Relaxed point defects in CdSc2O4 (Pnma)

Each is one defect in a periodic cell, named by the atoms that it adds and removes. Nearby atoms may have rearranged, and its site needn't be the most stable one. Unless it was free, the lattice is the bulk crystal's, which may come from another functional.

One Sc vacancy (Cd16O64Sc31, charge -2, atomic moments summing to 0.8 μB), relaxed in r2SCAN:
111
Lattice="-9.46 -6.259 0 9.46 -6.259 0 0 -6.259 11.0395" pbc="T T T"
O 1.13 -10.16 0.249
O -8.33 -7.053 0.249
O 1.156 -7.041 0.255
O 1.156 -3.914 0.256
O 3.976 -10.135 0.816
O -5.484 -7.079 0.816
O 3.943 -7.065 0.83
O 3.944 -3.89 0.831
Sc -0.831 -10.169 1.144
Sc 8.629 -7.046 1.145
Sc -0.812 -7.043 1.171
Sc -0.811 -3.914 1.171
Sc -4.075 -8.596 1.272
Sc 5.385 -8.617 1.272
Sc -4.203 -5.477 1.294
Sc 5.368 -5.478 1.321
Cd -7.131 -8.592 1.601
Cd 2.328 -8.621 1.601
Cd 2.313 -5.477 1.696
O -2.803 -10.178 1.824
O 6.657 -7.036 1.824
O -2.791 -7.011 1.859
O -2.792 -3.944 1.86
Cd 1.89 -11.735 2.135
O -0.363 -11.736 2.303
O -0.316 -8.611 2.365
O -0.236 -5.478 2.35
O -0.315 -2.344 2.365
O 4.397 -5.478 3.117
O -4.804 -8.62 3.205
O 4.656 -8.593 3.206
O -4.93 -5.477 3.196
O 2.091 -9.941 3.464
O -7.369 -7.272 3.463
O 1.943 -7.032 3.635
O 1.943 -3.922 3.635
Cd -2.408 -5.476 3.839
Cd -1.982 -11.735 3.926
Cd -2.447 -8.602 3.861
Cd 7.012 -8.611 3.861
Sc 0.631 -8.698 4.204
Sc -8.828 -8.516 4.203
Sc 0.645 -5.477 4.232
Sc -5.517 -10.174 4.332
Sc 3.934 -10.16 4.336
Sc -5.526 -7.053 4.334
Sc 3.943 -7.039 4.334
O -0.764 -7.023 4.695
O -0.763 -3.931 4.695
O -0.87 -13.458 4.777
O -0.869 -10.014 4.778
O -3.588 -10.189 5.286
O 5.903 -10.181 5.284
O -3.558 -7.034 5.283
O 5.871 -7.026 5.288
O -5.892 -11.736 5.803
O 3.551 -11.737 5.807
O -5.878 -8.609 5.807
O 3.582 -8.605 5.809
O 0.789 -14.855 6.335
O 0.791 -8.615 6.336
O 0.777 -5.477 6.331
O 0.761 -11.735 6.519
Sc -3.934 -11.737 6.68
Sc 5.53 -11.737 6.699
Sc -3.933 -8.615 6.703
Sc 5.528 -8.601 6.705
Sc -0.686 -13.343 6.773
Sc 8.84 -10.178 6.773
Sc -0.685 -10.126 6.775
Sc -0.619 -7.034 6.774
Cd 2.452 -13.339 7.177
Cd -7.052 -10.178 7.175
Cd 2.452 -10.135 7.179
Cd 2.408 -7.037 7.176
O -1.943 -11.735 7.423
O 7.53 -11.736 7.419
O -1.939 -14.892 7.453
O -1.94 -8.579 7.453
O -4.466 -13.305 7.92
O 4.976 -13.299 7.908
O -4.467 -10.168 7.919
O 4.976 -10.175 7.909
O 0.306 -16.438 8.627
O 0.269 -13.283 8.624
O 0.268 -10.188 8.625
O 0.306 -7.036 8.628
O 2.793 -14.861 9.146
O -6.654 -11.737 9.124
O 2.792 -11.736 9.13
O 2.793 -8.611 9.147
Cd -2.334 -13.288 9.381
Cd -2.334 -10.185 9.382
Cd 7.129 -10.176 9.358
Cd -2.332 -7.039 9.359
Sc 0.789 -14.873 9.837
Sc -5.369 -13.301 9.777
Sc 4.095 -13.296 9.777
Sc -5.369 -10.173 9.776
Sc 4.095 -10.177 9.778
Sc 0.789 -8.6 9.84
Sc -8.631 -11.736 9.878
Sc 0.807 -11.735 9.857
O -3.953 -14.88 10.204
O -3.972 -11.736 10.227
O 5.477 -11.736 10.241
O -3.954 -8.593 10.205
O -1.165 -14.844 10.717
O -1.144 -11.737 10.734
O 8.29 -11.737 10.681
O -1.165 -8.63 10.717

One interstitial O atom (Cd16O65Sc32, charge -2), loosely relaxed in r2SCAN:
113
Lattice="-9.46 -6.259 0 9.46 -6.259 0 0 -6.259 11.0395" pbc="T T T"
O 1.191 -10.183 0.242
O -8.306 -7.038 0.237
O 1.185 -7.043 0.189
O 1.193 -3.902 0.241
O -2.718 -7.046 0.735
O 3.937 -10.111 0.843
O -5.553 -7.044 0.825
O 3.939 -3.972 0.841
O 3.933 -7.039 0.88
Sc -0.78 -7.041 1.044
Sc -0.799 -10.164 1.141
Sc -0.798 -3.921 1.139
Sc 8.671 -7.041 1.171
Sc 5.342 -8.63 1.31
Sc -4.065 -8.521 1.344
Sc -4.062 -5.57 1.349
Sc 5.346 -5.455 1.308
Cd 2.305 -11.728 1.651
Cd -7.154 -8.612 1.654
Cd 2.289 -8.612 1.655
Cd 2.289 -5.47 1.65
O -2.78 -10.162 1.899
O 6.694 -7.044 1.92
O -2.781 -3.922 1.899
O -0.172 -11.726 2.325
O -0.274 -8.57 2.32
O -0.272 -5.512 2.322
O -0.171 -2.357 2.322
O -3.519 -7.033 2.94
O -5.308 -8.752 3.065
O -5.321 -5.329 3.06
O 4.531 -8.591 3.221
O 4.533 -5.49 3.219
O 1.932 -7.038 3.611
O 1.935 -13.302 3.7
O 1.879 -10.097 3.685
O 1.88 -3.982 3.687
Cd -2.461 -11.73 3.878
Cd 6.997 -8.595 3.879
Cd -2.409 -8.635 3.97
Cd -2.403 -5.433 3.966
Sc 0.649 -11.745 4.222
Sc -8.815 -8.595 4.221
Sc 0.587 -8.592 4.218
Sc -5.319 -7.04 4.185
Sc 0.589 -5.489 4.22
Sc -5.587 -10.187 4.398
Sc 3.87 -10.152 4.397
Sc 3.917 -7.038 4.384
O -0.815 -13.297 4.658
O -0.818 -10.174 4.676
O -0.811 -7.04 4.708
O -0.817 -3.903 4.674
O -3.604 -10.16 5.28
O 5.852 -10.18 5.28
O 5.881 -7.039 5.303
O -3.587 -7.046 5.476
O 3.575 -11.722 5.822
O -5.89 -8.625 5.827
O -5.91 -11.768 5.87
O 3.551 -8.574 5.869
O 0.738 -14.859 6.3
O 0.741 -11.738 6.302
O 0.725 -8.59 6.297
O 0.726 -5.489 6.297
Sc -3.936 -11.733 6.745
Sc 5.525 -8.604 6.746
Sc -0.67 -13.299 6.787
Sc 5.487 -11.748 6.768
Sc -0.635 -10.169 6.788
Sc 8.824 -10.17 6.785
Sc -3.977 -8.599 6.77
Sc -0.68 -7.039 6.802
Cd 2.402 -13.302 7.073
Cd -7.06 -10.18 7.203
Cd 2.401 -10.163 7.203
Cd 2.351 -7.042 7.209
O -1.929 -14.881 7.414
O -1.93 -11.718 7.414
O 7.522 -11.71 7.463
O -1.94 -8.627 7.464
O 4.994 -10.156 7.948
O -4.368 -13.298 7.979
O 5.024 -13.301 8.008
O -4.463 -10.187 7.955
O 0.385 -16.457 8.567
O 0.312 -13.301 8.59
O 0.386 -10.145 8.57
O 0.298 -7.041 8.616
O 2.815 -14.859 9.108
O -6.67 -11.754 9.137
O 2.815 -11.743 9.106
O 2.791 -8.584 9.134
Cd -2.382 -10.169 9.383
Cd 7.076 -10.174 9.382
Cd -2.362 -7.042 9.41
Cd -2.388 -13.304 9.5
Sc 0.827 -14.879 9.787
Sc -5.363 -13.299 9.796
Sc 4.056 -13.301 9.803
Sc -8.662 -11.741 9.849
Sc 0.828 -11.724 9.788
Sc -5.397 -10.171 9.816
Sc 4.061 -10.17 9.812
Sc 0.8 -8.601 9.852
O -4.04 -14.943 10.236
O -4.039 -11.66 10.24
O 5.487 -11.75 10.263
O -3.971 -8.59 10.265
O -1.055 -15 10.632
O -1.056 -11.604 10.632
O 8.306 -11.749 10.735
O -1.154 -8.593 10.737

One interstitial Cd atom (Cd17O64Sc32, charge +2), loosely relaxed in r2SCAN:
113
Lattice="-9.46 -6.259 0 9.46 -6.259 0 0 -6.259 11.0395" pbc="T T T"
O 1.161 -10.111 0.175
O -8.308 -7.043 0.155
O 1.158 -7.04 0.193
O 1.161 -3.974 0.177
O 4.04 -10.128 0.74
O -5.341 -7.043 0.692
O 4.032 -3.958 0.744
O 4.02 -7.041 0.755
Sc -0.79 -10.164 1.166
Sc -4.08 -8.618 1.233
Sc 5.412 -8.605 1.241
Sc -0.796 -7.04 1.181
Sc 8.701 -7.04 1.174
Sc -4.078 -5.468 1.232
Sc 5.414 -5.478 1.242
Sc -0.792 -3.919 1.166
Cd 2.328 -8.328 1.634
Cd 2.337 -5.729 1.611
Cd 2.282 -10.821 1.872
Cd -7.085 -7.031 1.893
Cd 2.276 -3.233 1.873
O -2.763 -10.17 1.965
O -2.778 -7.043 1.976
O 6.718 -7.042 1.959
O -2.764 -3.914 1.964
O 0.005 -11.727 2.319
O -0.081 -8.614 2.33
O -0.083 -5.466 2.329
O 0.003 -2.354 2.318
O -5.234 -8.592 3.024
O 4.339 -8.622 3.049
O -5.238 -5.489 3.022
O 4.343 -5.461 3.051
O 1.934 -7.04 3.651
Cd -2.434 -11.733 3.872
O 1.914 -10.158 3.915
Cd -2.392 -8.602 3.866
Cd 7.027 -8.605 3.87
Cd -2.391 -5.477 3.865
O 1.916 -3.922 3.911
O 1.91 -13.301 3.971
Sc 0.584 -11.735 4.332
Sc -8.877 -8.607 4.331
Sc 0.623 -8.586 4.284
Sc 3.938 -7.04 4.334
Sc 0.624 -5.494 4.279
Sc -5.499 -10.178 4.387
Sc 3.959 -10.163 4.389
Sc -5.495 -7.041 4.428
O -0.826 -13.3 4.681
O -0.805 -10.165 4.682
O -0.789 -7.041 4.687
O -0.806 -3.915 4.681
O -3.573 -10.161 5.202
O 5.886 -10.18 5.2
O -3.563 -7.04 5.198
O 5.873 -7.042 5.196
O -5.874 -11.747 5.783
O 3.608 -11.733 5.813
O -5.853 -8.608 5.813
O 3.586 -8.594 5.784
O 0.744 -14.863 6.395
O 0.744 -11.734 6.396
O 0.761 -8.601 6.368
O 0.762 -5.477 6.365
Sc -3.931 -11.739 6.687
Sc 5.547 -11.731 6.705
Sc -3.913 -8.609 6.704
Sc 5.529 -8.606 6.687
Sc -0.688 -13.298 6.807
Sc -0.667 -10.16 6.808
Sc 8.793 -10.177 6.807
Sc -0.65 -7.038 6.809
Cd 2.397 -13.301 7.148
Cd -7.054 -10.176 7.139
Cd 2.405 -10.168 7.14
Cd 2.404 -7.042 7.149
O -1.962 -14.872 7.384
O -1.962 -11.725 7.383
O 7.513 -11.74 7.403
O -1.947 -8.597 7.402
O -4.44 -13.301 7.872
O 5.011 -13.299 7.871
O -4.465 -10.172 7.867
O 4.994 -10.169 7.868
O 0.15 -16.437 8.678
O 0.115 -13.302 8.678
O 0.148 -10.164 8.679
O 0.184 -7.042 8.675
O 2.772 -14.852 9.078
O -6.675 -11.73 9.078
O 2.771 -11.746 9.079
O 2.783 -8.61 9.077
Cd -2.311 -13.301 9.388
Cd -2.302 -10.168 9.378
Cd 7.158 -10.173 9.378
Cd -2.286 -7.041 9.383
Sc -5.351 -13.3 9.676
Sc 4.118 -13.3 9.689
Sc -5.358 -10.161 9.695
Sc 4.101 -10.178 9.696
Sc 0.769 -14.863 9.797
Sc -8.659 -11.733 9.829
Sc 0.767 -11.741 9.796
Sc 0.8 -8.611 9.829
O -3.937 -14.888 10.18
O -3.936 -11.714 10.179
O 5.528 -11.742 10.182
O -3.931 -8.596 10.182
O -1.182 -14.861 10.814
O -1.183 -11.739 10.813
O 8.297 -11.735 10.819
O -1.163 -8.605 10.819

One interstitial Cd atom (Cd17O64Sc32, charge +1, atomic moments summing to 0.8 μB), loosely relaxed in r2SCAN:
113
Lattice="-9.46 -6.259 0 9.46 -6.259 0 0 -6.259 11.0395" pbc="T T T"
O 1.083 -0.788 0.127
O 1.127 -10.106 0.163
O 1.167 -7.042 0.188
O 1.138 -3.98 0.169
O -5.254 -7.043 0.674
O 4.032 -10.123 0.752
O 4.008 -7.043 0.757
O 4.016 -3.964 0.758
Sc -0.804 -10.164 1.157
Sc -4.062 -8.621 1.233
Sc 5.409 -8.604 1.236
Sc -0.779 -7.041 1.181
Sc 8.696 -7.041 1.17
Sc -4.058 -5.463 1.234
Sc 5.414 -5.482 1.238
Sc -0.804 -3.921 1.157
Cd 2.333 -8.323 1.649
Cd 2.348 -5.714 1.589
Cd 2.243 -10.845 1.854
O -2.767 -10.179 1.938
Cd -7.031 -7.017 1.874
O 6.695 -7.044 1.931
O -2.763 -3.903 1.939
Cd 2.234 -3.195 1.864
O -2.746 -7.045 1.96
O -0.08 -8.621 2.327
O -0.081 -5.46 2.325
O -0.145 -11.721 2.369
O -0.128 -2.361 2.364
O -5.086 -8.6 3.08
O 4.371 -8.615 3.062
O -5.071 -5.483 3.086
O 4.378 -5.467 3.062
O 1.943 -7.038 3.643
Cd -2.414 -11.734 3.855
O 1.931 -10.152 3.91
Cd -2.415 -8.601 3.863
Cd 7.045 -8.606 3.855
Cd -2.414 -5.479 3.863
O 1.932 -3.924 3.907
O 1.918 -13.305 4.071
Sc 0.592 -11.738 4.323
Sc -8.872 -8.605 4.329
Sc 0.619 -8.59 4.278
Sc 3.946 -7.039 4.336
Sc 0.624 -5.49 4.269
Sc -5.481 -10.176 4.379
Sc 3.978 -10.166 4.38
Sc -5.484 -7.04 4.421
O -0.819 -13.3 4.702
O -0.801 -10.146 4.691
O -0.785 -7.04 4.677
O -0.803 -3.934 4.69
O -3.559 -10.173 5.222
O 5.9 -10.167 5.223
O -3.549 -7.041 5.24
O 5.881 -7.042 5.2
O -5.87 -11.753 5.787
O 3.619 -11.722 5.82
O -5.841 -8.62 5.82
O 3.59 -8.587 5.787
O 0.739 -14.871 6.4
O 0.741 -11.727 6.397
O 0.762 -8.598 6.363
O 0.763 -5.482 6.359
Sc -3.928 -11.738 6.685
Sc 5.545 -11.731 6.713
Sc -3.915 -8.609 6.713
Sc 5.531 -8.606 6.686
Sc -0.691 -13.298 6.81
Sc -0.67 -10.162 6.803
Sc 8.79 -10.179 6.802
Sc -0.659 -7.038 6.8
Cd 2.396 -13.302 7.119
Cd -7.054 -10.179 7.131
Cd 2.407 -10.166 7.131
Cd 2.398 -7.042 7.152
O -1.962 -14.874 7.384
O -1.962 -11.725 7.383
O 7.511 -11.74 7.409
O -1.948 -8.598 7.407
O -4.433 -13.301 7.876
O 4.997 -13.299 7.878
O -4.478 -10.176 7.87
O 4.979 -10.166 7.871
O 0.143 -16.436 8.67
O 0.108 -13.301 8.679
O 0.141 -10.167 8.672
O 0.181 -7.043 8.653
O 2.764 -14.857 9.073
O -6.678 -11.737 9.088
O 2.763 -11.743 9.077
O 2.781 -8.604 9.087
Cd -2.314 -13.301 9.39
Cd -2.307 -10.168 9.37
Cd 7.153 -10.173 9.371
Cd -2.293 -7.041 9.382
Sc -5.341 -13.301 9.678
Sc 4.098 -13.301 9.689
Sc -5.367 -10.163 9.703
Sc 4.091 -10.177 9.704
Sc 0.765 -14.865 9.792
Sc -8.672 -11.737 9.827
Sc 0.761 -11.739 9.789
Sc 0.788 -8.608 9.825
O -3.93 -14.913 10.166
O -3.927 -11.692 10.165
O 5.51 -11.748 10.179
O -3.947 -8.59 10.176
O -1.187 -14.848 10.807
O -1.186 -11.75 10.807
O 8.274 -11.727 10.803
O -1.184 -8.617 10.804

One interstitial Sc atom (Cd16O64Sc33, charge +3), loosely relaxed in r2SCAN:
113
Lattice="-9.46 -6.259 0 9.46 -6.259 0 0 -6.259 11.0395" pbc="T T T"
O -0.951 -8.507 0.087
O -0.946 -5.599 0.103
O -8.326 -7.045 0.329
O 1.405 -7.049 0.34
O 1.183 -10.186 0.368
O 1.18 -3.906 0.365
O 4.059 -10.185 0.668
O -5.492 -7.036 0.734
O 4.143 -7.042 0.712
O 4.052 -3.903 0.673
Sc 5.497 -8.598 1.173
Sc 5.498 -5.486 1.177
Sc -0.776 -10.184 1.324
Sc -4.206 -8.673 1.346
Sc 8.669 -7.046 1.267
Sc -4.198 -5.411 1.347
Sc -0.777 -3.906 1.322
Cd 2.517 -8.701 1.593
Cd 2.521 -5.394 1.59
Cd 2.267 -11.778 1.707
Cd -7.203 -8.577 1.709
Sc -0.129 -7.041 1.666
O -2.8 -7.047 1.785
O -2.808 -10.14 1.934
O 6.684 -7.044 1.947
O -2.805 -3.943 1.935
O -0.298 -11.759 2.517
O -0.293 -2.331 2.515
O -0.348 -8.709 2.672
O -0.353 -5.377 2.677
O -5.16 -8.568 3.045
O 4.397 -8.649 2.954
O 4.399 -5.438 2.957
O -5.145 -5.513 3.05
O 1.827 -7.043 3.394
O 1.923 -10.203 3.613
O 1.921 -3.882 3.616
O 1.92 -13.3 3.65
Cd -2.325 -11.736 3.872
Cd -2.297 -8.609 3.924
Cd 7.131 -8.605 3.866
Cd -2.297 -5.469 3.932
Sc 3.902 -7.044 4.113
Sc -5.553 -10.157 4.233
Sc 3.908 -10.184 4.239
Sc 0.673 -11.741 4.329
Sc -8.789 -8.603 4.33
Sc -5.551 -7.042 4.341
Sc 0.759 -8.641 4.399
Sc 0.76 -5.445 4.398
O -0.716 -13.304 4.787
O -0.685 -10.183 4.84
O -0.635 -7.045 4.833
O -0.687 -3.901 4.843
O -3.6 -10.157 5.121
O 5.861 -10.183 5.128
O 5.81 -7.044 5.073
O -3.544 -7.043 5.161
O 3.471 -8.588 5.573
O 3.469 -5.493 5.57
O 3.575 -11.723 5.715
O -5.885 -8.621 5.717
Sc -4.056 -11.7 6.447
O 0.843 -14.855 6.493
O 0.845 -11.752 6.493
O 0.828 -8.63 6.527
Sc 5.409 -8.641 6.461
O 0.825 -5.457 6.524
Sc -3.932 -8.61 6.648
Sc 5.527 -11.734 6.652
Sc -0.499 -13.304 6.815
Sc -0.639 -10.174 6.876
Sc 8.815 -10.172 6.878
Sc -0.642 -7.044 6.883
O -2.015 -11.727 7.139
Cd -6.986 -10.165 7.118
Cd 2.477 -10.182 7.121
Cd 2.438 -7.043 7.125
O -2.022 -14.877 7.183
Cd 2.531 -13.302 7.151
O 7.482 -11.735 7.4
O -1.977 -8.613 7.4
O -4.749 -13.299 7.698
O 4.862 -13.302 7.78
O -4.595 -10.227 7.763
O 4.85 -10.12 7.759
Cd -2.718 -13.274 8.495
O 0.082 -7.044 8.819
O -0.003 -16.389 8.859
O -0.099 -13.302 8.883
O -0.014 -10.221 8.863
O 2.761 -14.877 9.146
O 2.757 -11.724 9.15
O -6.702 -11.729 9.202
O 2.759 -8.615 9.205
Cd 7.2 -10.197 9.434
Cd -2.269 -10.118 9.424
Cd -2.256 -7.031 9.425
Sc -5.467 -13.301 9.746
Sc 4.109 -13.296 9.714
Sc 4.094 -10.2 9.664
Sc -5.373 -10.145 9.66
Sc 0.785 -14.854 9.925
Sc 0.78 -11.752 9.929
Sc -8.701 -11.726 9.939
Sc 0.757 -8.619 9.939
O 5.555 -11.714 10.073
O -3.912 -8.623 10.071
O -3.718 -14.743 10.161
O -3.698 -11.864 10.153
Sc -2.262 -13.31 10.949
O 8.254 -11.712 10.925
O -1.209 -8.633 10.924

One interstitial Sc atom (Cd16O64Sc33, charge +2, atomic moments summing to 0.7 μB), loosely relaxed in r2SCAN:
113
Lattice="-9.46 -6.259 0 9.46 -6.259 0 0 -6.259 11.0395" pbc="T T T"
O 1.161 -10.182 0.341
O -8.347 -7.044 0.29
O 1.16 -3.906 0.339
O 1.354 -7.044 0.355
O 3.995 -10.155 0.757
O -5.561 -7.045 0.791
O 4.1 -7.043 0.765
O 3.992 -3.931 0.757
Sc 5.459 -8.596 1.231
Sc 8.653 -7.04 1.229
Sc 5.46 -5.488 1.232
Sc -0.8 -10.172 1.265
Sc -0.797 -3.913 1.269
Sc -4.243 -8.681 1.395
Sc -4.237 -5.405 1.395
Sc -0.276 -7.04 1.553
Cd 2.248 -11.768 1.688
Cd 2.464 -8.677 1.655
Cd -7.215 -8.576 1.687
Cd 2.465 -5.412 1.653
O -2.818 -7.046 1.82
O -2.815 -10.138 1.948
O -2.814 -3.948 1.948
O 6.682 -7.043 1.953
O -0.285 -11.743 2.45
O -0.286 -2.34 2.449
O -0.325 -8.693 2.593
O -0.324 -5.391 2.598
O 4.412 -8.643 3.029
O 4.41 -5.446 3.029
O -5.149 -8.569 3.121
O -5.146 -5.516 3.121
O 1.873 -7.043 3.481
O 1.921 -13.3 3.638
O 1.929 -10.182 3.608
O 1.924 -3.901 3.603
Cd -2.337 -11.731 3.892
Cd -2.324 -8.606 3.909
Cd 7.117 -8.611 3.884
Cd -2.322 -5.475 3.914
Sc 3.91 -7.046 4.183
Sc 0.665 -11.729 4.274
Sc -5.563 -10.161 4.285
Sc 3.905 -10.184 4.292
Sc -8.797 -8.612 4.273
Sc 0.728 -8.627 4.361
Sc -5.57 -7.043 4.398
Sc 0.731 -5.457 4.363
O -0.702 -13.304 4.722
O -0.71 -10.161 4.769
O -0.677 -7.042 4.79
O -0.713 -3.921 4.773
O -3.614 -10.143 5.147
O 5.818 -7.047 5.102
O 5.855 -10.197 5.157
O -3.554 -7.044 5.198
O -5.968 -11.743 5.646
O 3.499 -8.602 5.653
O 3.581 -11.724 5.789
O -5.882 -8.622 5.789
O 0.851 -14.901 6.389
O 0.854 -11.705 6.389
Sc -4.03 -11.699 6.485
O 0.819 -8.612 6.475
Sc 5.442 -8.643 6.507
O 0.818 -5.474 6.477
Sc -0.438 -13.304 6.749
Sc 5.537 -11.735 6.686
Sc -3.923 -8.614 6.685
Sc -0.623 -10.167 6.819
Sc 8.836 -10.177 6.824
Sc -0.642 -7.043 6.861
O -1.96 -11.725 6.978
O -1.961 -14.876 7.057
Cd 2.493 -13.303 7.233
Cd -6.989 -10.17 7.17
Cd 2.474 -10.177 7.168
Cd 2.444 -7.045 7.151
O 7.503 -11.734 7.402
O -1.957 -8.612 7.398
O -4.684 -13.299 7.743
O 4.916 -13.304 7.841
O -4.492 -10.239 7.84
O 4.963 -10.113 7.842
Cd -2.577 -13.246 8.399
O 0.382 -13.303 8.676
O 0.034 -16.375 8.804
O 0.022 -10.235 8.805
O 0.105 -7.044 8.78
O 2.811 -14.904 9.171
O -6.704 -11.724 9.175
O 2.809 -11.701 9.174
O 2.752 -8.621 9.175
Cd -2.275 -10.185 9.412
Cd 7.182 -10.15 9.396
Cd -2.278 -7.04 9.406
Sc -5.336 -10.174 9.728
Sc 4.122 -10.169 9.729
Sc -5.453 -13.304 9.766
Sc 4.126 -13.302 9.753
Sc 0.829 -14.861 9.907
Sc -8.709 -11.724 9.906
Sc 0.825 -11.748 9.91
Sc 0.748 -8.623 9.906
O 5.547 -11.711 10.146
O -3.91 -8.632 10.146
O -3.876 -14.797 10.286
O -3.883 -11.811 10.291
Sc -2.404 -13.313 10.894
O 8.252 -11.705 10.871
O -1.207 -8.639 10.874
O -1.012 -14.749 11.014
O -1.015 -11.861 11.024

O in place of one Cd atom (Cd15O65Sc32, charge -2), loosely relaxed in r2SCAN:
112
Lattice="-9.46 -6.259 0 9.46 -6.259 0 0 -6.259 11.0395" pbc="T T T"
O 1.07 -10.099 0.197
O 1.138 -7.046 0.241
O 1.154 -3.922 0.223
O 1.09 -0.85 0.194
O 4.014 -10.112 0.763
O -5.481 -7.101 0.781
O 3.937 -7.046 0.807
O 3.933 -3.927 0.818
Sc 8.66 -7.054 1.127
Sc -0.847 -7.041 1.117
Sc -0.795 -3.924 1.135
Sc -0.78 -10.188 1.168
Sc 5.394 -8.629 1.248
Sc -4.107 -8.617 1.253
Sc -4.288 -5.485 1.297
Sc 5.348 -5.488 1.271
Cd 2.371 -8.663 1.452
Cd 2.283 -5.422 1.63
Cd -7.172 -8.319 1.668
O -2.825 -10.183 1.83
O 6.651 -7.07 1.842
O -2.832 -7.012 1.826
O -2.781 -3.922 1.885
O -0.243 -5.493 2.33
O -0.234 -2.36 2.338
O -0.507 -11.786 2.398
O -0.471 -8.571 2.375
O 1.658 -10.199 2.963
O -4.944 -8.607 3.166
O 4.512 -8.632 3.157
O 4.504 -5.502 3.162
O -4.843 -5.494 3.256
O 1.94 -7.078 3.625
O 1.952 -3.961 3.627
O -7.51 -7.129 3.725
Cd -2.421 -11.757 3.819
Cd -2.44 -8.623 3.816
Cd 7.067 -8.615 3.829
Cd -2.418 -5.518 3.784
Sc 0.642 -11.794 4.102
Sc -8.824 -8.661 4.227
Sc 0.578 -8.615 4.164
Sc 0.63 -5.515 4.214
Sc -5.526 -10.183 4.33
Sc 3.924 -7.072 4.342
O 2.016 -10.164 4.404
Sc 4.11 -10.183 4.39
Sc -5.528 -7.048 4.367
O -0.761 -13.353 4.665
O -0.782 -10.195 4.66
O -0.782 -7.046 4.679
O -0.781 -3.952 4.669
O -3.562 -10.191 5.233
O 5.918 -7.058 5.24
O 5.965 -10.173 5.304
O -3.536 -7.075 5.271
O -5.873 -11.757 5.809
O -5.866 -8.638 5.824
O 3.647 -11.773 5.868
O 3.654 -8.593 5.862
O 0.777 -14.908 6.313
O 0.762 -11.787 6.267
O 0.762 -8.597 6.304
O 0.781 -5.494 6.297
Sc -3.911 -11.75 6.674
Sc 5.575 -11.765 6.729
Sc -0.604 -10.196 6.738
Sc -3.903 -8.628 6.69
Sc 5.568 -8.61 6.739
Sc -0.622 -13.316 6.752
Sc 8.833 -10.203 6.784
Sc -0.612 -7.067 6.784
Cd 2.402 -10.193 7.123
Cd 2.395 -13.32 7.163
Cd -7.056 -10.202 7.186
Cd 2.397 -7.062 7.177
O -1.897 -14.884 7.424
O -1.913 -11.749 7.379
O -1.908 -8.637 7.404
O -1.905 -5.504 7.437
O -4.378 -13.293 7.933
O 5.061 -13.331 7.922
O -4.397 -10.194 7.912
O 5.057 -10.19 7.932
O 0.319 -16.474 8.606
O 0.3 -13.293 8.592
O 0.324 -10.198 8.58
O 0.308 -7.029 8.621
O 2.802 -14.87 9.118
O -6.64 -11.742 9.104
O 2.811 -11.749 9.108
O 2.806 -8.612 9.093
Cd -2.339 -13.293 9.35
Cd -2.325 -10.187 9.338
Cd 7.134 -10.185 9.382
Cd -2.307 -7.047 9.361
Sc 4.105 -13.309 9.748
Sc 0.762 -14.883 9.799
Sc -5.36 -13.31 9.758
Sc 0.809 -11.743 9.825
Sc -5.346 -10.18 9.752
Sc 4.085 -10.177 9.761
Sc 0.796 -8.619 9.816
Sc -8.594 -11.742 9.936
O -3.971 -14.896 10.203
O -3.971 -11.749 10.233
O 5.489 -11.746 10.225
O -3.943 -8.589 10.194
O -1.195 -14.846 10.691
O -1.152 -11.729 10.69
O 8.306 -11.744 10.721
O -1.182 -8.648 10.705
